Relaxed structures: TeS2

Hydrostatic pressure was applied to TeS2. The atoms and the lattice relaxed at each pressure.

TeS2 (C2), relaxed in r2SCAN+rVV10 (VASP):
{"group": "C2", "cell": {"a": 7.898, "b": 4.174, "c": 4.914, "beta": 90.19}, "sites": [["S", "4c", 0.0964, 0.3589, 0.3571], ["Te", "2a", 0, 0.9844, 0]]}

TeS2 (C2), at 1 GPa, relaxed in r2SCAN+rVV10 (VASP):
{"group": "C2", "cell": {"a": 7.617, "b": 4.068, "c": 4.931, "beta": 90.04}, "sites": [["S", "4c", 0.0996, 0.6366, 0.6436], ["Te", "2a", 0, 0.0246, 0]]}

TeS2 (C2), at 1 GPa, relaxed in rev-vdW-DF2 (Quantum ESPRESSO):
{"group": "C2", "cell": {"a": 7.353, "b": 3.958, "c": 5.031, "beta": 90.72}, "sites": [["S", "4c", 0.1051, 0.6273, 0.6462], ["Te", "2a", 0, 0.0433, 0]]}

TeS2 (C2), at 2 GPa, relaxed in r2SCAN+rVV10 (VASP):
{"group": "C2", "cell": {"a": 7.406, "b": 3.995, "c": 4.948, "beta": 90.11}, "sites": [["S", "4c", 0.1019, 0.6331, 0.6442], ["Te", "2a", 0, 0.0316, 0]]}

TeS2 (C2), at 2 GPa, relaxed in rev-vdW-DF2 (Quantum ESPRESSO):
{"group": "C2", "cell": {"a": 7.155, "b": 3.911, "c": 5.045, "beta": 90.59}, "sites": [["S", "4c", 0.1077, 0.6242, 0.6465], ["Te", "2a", 0, 0.0493, 0]]}

TeS2 (C2), at 3 GPa, relaxed in r2SCAN+rVV10 (VASP):
{"group": "C2", "cell": {"a": 7.234, "b": 3.941, "c": 4.963, "beta": 90.11}, "sites": [["S", "4c", 0.1038, 0.6303, 0.6446], ["Te", "2a", 0, 0.0371, 0]]}

TeS2 (C2), at 3 GPa, relaxed in rev-vdW-DF2 (Quantum ESPRESSO):
{"group": "C2", "cell": {"a": 7.009, "b": 3.87, "c": 5.056, "beta": 90.51}, "sites": [["S", "4c", 0.1097, 0.6215, 0.6468], ["Te", "2a", 0, 0.0548, 0]]}

TeS2 (C2), at 4 GPa, relaxed in r2SCAN+rVV10 (VASP):
{"group": "C2", "cell": {"a": 7.086, "b": 3.9, "c": 4.976, "beta": 90.07}, "sites": [["S", "4c", 0.1055, 0.628, 0.6449], ["Te", "2a", 0, 0.0419, 0]]}

TeS2 (C2), at 4 GPa, relaxed in rev-vdW-DF2 (Quantum ESPRESSO):
{"group": "C2", "cell": {"a": 6.884, "b": 3.84, "c": 5.063, "beta": 90.39}, "sites": [["S", "4c", 0.1114, 0.6193, 0.6469], ["Te", "2a", 0, 0.0591, 0]]}
